Relaxed surfaces of Mo3N (Amm2)

Miller indices refer to the conventional cell with roughly a = 7.3 Å, b = 3.0 Å, c = 4.7 Å. A slab's termination, or an adsorbate's site, needn't be the most stable one. Unless it was free, the lattice is the bulk crystal's, which may come from another functional.

A (100) slab (12 Mo and 4 N atoms), relaxed in RPBE:
16
Lattice="2.812 0 0 -0.4752 5.1156 0 0 0 29.3267" pbc="T T F"
N 1.269 0.915 7.67
Mo 2.124 5.004 8.681
Mo 1.105 2.472 8.795
Mo 1.908 1.209 10.967
Mo 0.275 3.791 11.005
Mo 1.185 2.554 13.245
Mo -0.44 5.109 13.246
N -0.264 3.424 14.65
N 1.38 0.866 14.677
Mo 1.204 2.552 16.08
Mo -0.458 5.112 16.082
Mo 1.919 1.233 18.322
Mo 0.264 3.767 18.36
Mo 2.273 5.03 20.532
Mo 0.955 2.446 20.646
N 2.437 3.473 21.657

A (100) slab with H added as an adsorbate (1 H, 36 Mo and 12 N atoms), relaxed in RPBE with the first 27 atoms held:
49
Lattice="-3.2872 5.1156 0 -5.1489 -5.1156 0 0 0 29.3267" pbc="T T F"
N -7.168 0.915 6.42
N -4.356 0.915 6.42
N -1.543 0.915 6.42
Mo -5.837 -0.111 7.431
Mo -3.025 -0.111 7.431
Mo -0.213 -0.111 7.431
Mo -4.044 -2.643 7.545
Mo -4.52 2.472 7.545
Mo -1.708 2.472 7.545
Mo -6.528 1.209 9.717
Mo -3.716 1.209 9.717
Mo -0.904 1.209 9.717
Mo -4.874 -1.325 9.755
Mo -2.062 -1.325 9.755
Mo -2.537 3.791 9.755
Mo -6.775 -2.562 11.995
Mo -3.963 -2.562 11.995
Mo -8.401 -0.006 11.996
Mo -5.588 -0.006 11.996
Mo -2.776 -0.006 11.996
Mo -4.439 2.554 11.995
N -5.413 -1.691 13.4
N -2.601 -1.691 13.4
N -7.056 0.866 13.427
N -4.244 0.866 13.427
N -1.432 0.866 13.427
N -3.076 3.424 13.4
Mo -6.759 -2.56 14.831
Mo -3.943 -2.561 14.835
Mo -8.416 0 14.832
Mo -5.61 -0.005 14.829
Mo -2.793 -0.006 14.832
Mo -4.425 2.554 14.836
Mo -4.877 -1.351 17.12
Mo -2.072 -1.349 17.133
Mo -6.505 1.235 17.069
Mo -3.694 1.233 17.074
Mo -0.878 1.237 17.063
Mo -2.539 3.773 17.114
Mo -5.662 -0.08 19.291
Mo -2.85 -0.027 19.262
Mo -3.317 5.056 19.275
Mo -4.14 -2.651 19.389
Mo -4.611 2.438 19.371
Mo -1.84 2.461 19.41
N -5.491 -1.638 20.419
N -3.184 3.488 20.423
N -2.7 -1.645 20.531
H -2.58 -1.498 21.54

A (100) slab with H added as an adsorbate (1 H, 36 Mo and 12 N atoms), relaxed in RPBE with the first 27 atoms held:
49
Lattice="-3.2872 5.1156 0 -5.1489 -5.1156 0 0 0 29.3267" pbc="T T F"
N -7.168 0.915 6.42
N -4.356 0.915 6.42
N -1.543 0.915 6.42
Mo -5.837 -0.111 7.431
Mo -3.025 -0.111 7.431
Mo -0.213 -0.111 7.431
Mo -4.044 -2.643 7.545
Mo -4.52 2.472 7.545
Mo -1.708 2.472 7.545
Mo -6.528 1.209 9.717
Mo -3.716 1.209 9.717
Mo -0.904 1.209 9.717
Mo -4.874 -1.325 9.755
Mo -2.062 -1.325 9.755
Mo -2.537 3.791 9.755
Mo -6.775 -2.562 11.995
Mo -3.963 -2.562 11.995
Mo -8.401 -0.006 11.996
Mo -5.588 -0.006 11.996
Mo -2.776 -0.006 11.996
Mo -4.439 2.554 11.995
N -5.413 -1.691 13.4
N -2.601 -1.691 13.4
N -7.056 0.866 13.427
N -4.244 0.866 13.427
N -1.432 0.866 13.427
N -3.076 3.424 13.4
Mo -6.753 -2.561 14.833
Mo -3.947 -2.559 14.83
Mo -8.419 0 14.832
Mo -5.608 0.002 14.836
Mo -2.796 -0.002 14.834
Mo -4.422 2.555 14.827
Mo -4.878 -1.348 17.118
Mo -2.057 -1.345 17.106
Mo -6.506 1.236 17.07
Mo -3.695 1.233 17.072
Mo -0.88 1.239 17.068
Mo -2.533 3.776 17.104
Mo -5.694 -0.073 19.295
Mo -2.83 -0.059 19.279
Mo -3.329 5.05 19.287
Mo -4.176 -2.659 19.408
Mo -4.661 2.492 19.409
Mo -1.822 2.48 19.397
H -4.314 0.763 20.327
N -5.51 -1.653 20.419
N -2.714 -1.627 20.414
N -3.158 3.494 20.418

A (100) slab with N added as an adsorbate (36 Mo and 13 N atoms), relaxed in RPBE with the first 27 atoms held:
49
Lattice="-3.2872 5.1156 0 -5.1489 -5.1156 0 0 0 29.3267" pbc="T T F"
N -7.168 0.915 6.42
N -4.356 0.915 6.42
N -1.543 0.915 6.42
Mo -5.837 -0.111 7.431
Mo -3.025 -0.111 7.431
Mo -0.213 -0.111 7.431
Mo -4.044 -2.643 7.545
Mo -4.52 2.472 7.545
Mo -1.708 2.472 7.545
Mo -6.528 1.209 9.717
Mo -3.716 1.209 9.717
Mo -0.904 1.209 9.717
Mo -4.874 -1.325 9.755
Mo -2.062 -1.325 9.755
Mo -2.537 3.791 9.755
Mo -6.775 -2.562 11.995
Mo -3.963 -2.562 11.995
Mo -8.401 -0.006 11.996
Mo -5.588 -0.006 11.996
Mo -2.776 -0.006 11.996
Mo -4.439 2.554 11.995
N -5.413 -1.691 13.4
N -2.601 -1.691 13.4
N -7.056 0.866 13.427
N -4.244 0.866 13.427
N -1.432 0.866 13.427
N -3.076 3.424 13.4
Mo -6.757 -2.564 14.829
Mo -3.947 -2.57 14.835
Mo -8.415 -0.008 14.827
Mo -5.606 -0.007 14.842
Mo -2.791 -0.002 14.833
Mo -4.422 2.553 14.824
Mo -4.854 -1.348 17.125
Mo -2.044 -1.349 17.081
Mo -6.488 1.232 17.095
Mo -3.704 1.224 17.08
Mo -0.897 1.23 17.053
Mo -2.537 3.786 17.077
Mo -5.724 -0.153 19.343
Mo -1.798 2.462 19.318
Mo -3.363 5.003 19.255
Mo -4.137 -2.67 19.368
Mo -2.865 -0.071 19.364
Mo -4.618 2.391 19.542
N -5.513 -1.784 20.415
N -3.115 3.53 20.406
N -2.694 -1.679 20.453
N -4.323 0.726 20.458

A (100) slab with N added as an adsorbate (36 Mo and 13 N atoms), relaxed in RPBE with the first 27 atoms held:
49
Lattice="-3.2872 5.1156 0 -5.1489 -5.1156 0 0 0 29.3267" pbc="T T F"
N -7.168 0.915 6.42
N -4.356 0.915 6.42
N -1.543 0.915 6.42
Mo -5.837 -0.111 7.431
Mo -3.025 -0.111 7.431
Mo -0.213 -0.111 7.431
Mo -4.044 -2.643 7.545
Mo -4.52 2.472 7.545
Mo -1.708 2.472 7.545
Mo -6.528 1.209 9.717
Mo -3.716 1.209 9.717
Mo -0.904 1.209 9.717
Mo -4.874 -1.325 9.755
Mo -2.062 -1.325 9.755
Mo -2.537 3.791 9.755
Mo -6.775 -2.562 11.995
Mo -3.963 -2.562 11.995
Mo -8.401 -0.006 11.996
Mo -5.588 -0.006 11.996
Mo -2.776 -0.006 11.996
Mo -4.439 2.554 11.995
N -5.413 -1.691 13.4
N -2.601 -1.691 13.4
N -7.056 0.866 13.427
N -4.244 0.866 13.427
N -1.432 0.866 13.427
N -3.076 3.424 13.4
Mo -6.753 -2.565 14.832
Mo -3.943 -2.563 14.845
Mo -8.411 -0.013 14.835
Mo -5.596 -0.002 14.84
Mo -2.799 -0.01 14.827
Mo -4.42 2.546 14.825
Mo -4.883 -1.366 17.123
Mo -2.049 -1.335 17.086
Mo -6.571 1.233 17.053
Mo -3.702 1.229 17.063
Mo -0.896 1.218 17.086
Mo -2.541 3.735 17.057
Mo -2.978 -0.164 19.228
Mo -5.779 -0.102 19.243
Mo -4.698 2.394 19.313
Mo -3.399 4.912 19.39
Mo -1.86 2.36 19.509
Mo -4.241 -2.733 19.624
N -2.733 -1.704 20.37
N -3.247 3.283 20.442
N -5.611 -3.819 20.517
N -5.409 -1.3 20.551
